Relaxed crystal structures

MnNiSb (P63/mmc), relaxed in r2SCAN:
{"group": "P6_3/mmc", "cell": {"a": 4.378, "c": 5.618}, "sites": [["Mn", "2a", 0, 0, 0], ["Sb", "2c", "1/3", "2/3", 0.25], ["Ni", "2d", "1/3", "2/3", 0.75]]}

Mn4SnSb3 (P63/mmc), relaxed in r2SCAN:
{"group": "P6_3/mmc", "cell": {"a": 8.245, "c": 5.81}, "sites": [["Mn", "2a", 0, 0, 0], ["Mn", "6g", 0.5, 0, 0], ["Sb", "6h", 0.1678, 0.3356, 0.25], ["Sn", "2d", "1/3", "2/3", 0.75]]}

Mn2BiSb (P63/mmc), relaxed in r2SCAN:
{"group": "P6_3/mmc", "cell": {"a": 4.104, "c": 12.879}, "sites": [["Mn", "4f", "1/3", "2/3", 0.1319], ["Bi", "2a", 0, 0, 0], ["Sb", "2d", "1/3", "2/3", 0.75]]}

Mn2BiSb (P63/mmc), relaxed in r2SCAN:
{"group": "P6_3/mmc", "cell": {"a": 4.132, "c": 12.722}, "sites": [["Mn", "4f", "1/3", "2/3", 0.1202], ["Sb", "2a", 0, 0, 0], ["Bi", "2d", "1/3", "2/3", 0.75]]}

Mn2SnSb (P63/mmc), relaxed in r2SCAN:
{"group": "P6_3/mmc", "cell": {"a": 4.188, "c": 11.298}, "sites": [["Mn", "4f", "1/3", "2/3", 0.1189], ["Sb", "2a", 0, 0, 0], ["Sn", "2d", "1/3", "2/3", 0.75]]}

Mn4PbSb3 (P63/mmc), relaxed in r2SCAN:
{"group": "P6_3/mmc", "cell": {"a": 8.285, "c": 5.932}, "sites": [["Mn", "2a", 0, 0, 0], ["Mn", "6g", 0.5, 0, 0], ["Sb", "6h", 0.1676, 0.3352, 0.25], ["Pb", "2d", "1/3", "2/3", 0.75]]}

Mn4Sb3As (P63/mmc), relaxed in r2SCAN:
{"group": "P6_3/mmc", "cell": {"a": 8.116, "c": 5.808}, "sites": [["Mn", "2a", 0, 0, 0], ["Mn", "6g", 0.5, 0, 0], ["Sb", "6h", 0.1665, 0.333, 0.25], ["As", "2d", "1/3", "2/3", 0.75]]}

Mn4GeSb3 (P63/mmc), relaxed in r2SCAN:
{"group": "P6_3/mmc", "cell": {"a": 8.075, "c": 5.796}, "sites": [["Mn", "2a", 0, 0, 0], ["Mn", "6g", 0.5, 0, 0], ["Sb", "6h", 0.1675, 0.335, 0.25], ["Ge", "2d", "1/3", "2/3", 0.75]]}

Mn4PbSb3 (Cmcm), relaxed in r2SCAN:
{"group": "Cmcm", "cell": {"a": 8.329, "b": 14.37, "c": 5.905}, "sites": [["Mn", "8e", 0.26, 0, 0], ["Mn", "8f", 0, 0.2531, 1.0019], ["Pb", "4c", 0, 0.0811, 0.25], ["Sb", "4c", 0, 0.5841, 0.25], ["Sb", "8g", 0.2539, 0.3337, 0.25]]}
